Relaxed structures from a DFT study of the gas-phase abstraction Ru(cymene)(chd) + OH → Ru(cyclo[C(CH(CH3)2)CHCHC(CH2)CHCH])(chd) + H2O; chd: 1,3-cyclohexadiene, cymene: p-cymene

They can include metastable forms and fragments. Learned potentials proposed many of the starting structures.

The reactants' complex (16 C, 23 H, 1 O and 1 Ru atoms, doublet), relaxed in ωB97X-D3(BJ):
41
pbc="F F F"
Ru -0.928 -0.51 1.198
C -3.344 0.337 -1.082
H -3.915 1.008 -1.745
H -3.731 0.439 -0.058
H -3.518 -0.696 -1.42
C -1.873 0.677 -1.129
C -1.299 1.554 -0.188
H -1.927 2 0.587
C 0.065 1.895 -0.267
H 0.478 2.571 0.487
C 0.872 1.431 -1.31
C 2.337 1.829 -1.409
H 2.739 1.348 -2.317
C 3.145 1.314 -0.211
H 4.207 1.588 -0.311
H 3.083 0.218 -0.127
H 2.774 1.746 0.733
C 2.495 3.346 -1.576
H 1.926 3.711 -2.445
H 3.554 3.615 -1.718
H 2.13 3.883 -0.685
C 0.283 0.592 -2.268
H 0.891 0.22 -3.099
C -1.051 0.209 -2.171
H -1.478 -0.458 -2.926
C 0.945 -1.305 1.645
H 1.789 -0.649 1.874
C 0.626 -1.656 0.303
H 1.198 -1.274 -0.544
C -0.645 -2.298 0.157
H -1.032 -2.378 -0.866
C -1.067 -3.42 1.098
H -0.665 -4.382 0.734
H -2.165 -3.509 1.06
C -0.602 -3.126 2.539
H -1.444 -3.223 3.242
H 0.158 -3.858 2.865
C -0.023 -1.717 2.632
H 0.127 -1.331 3.648
O -2.448 0.326 2.109
H -2.668 -0.066 2.96
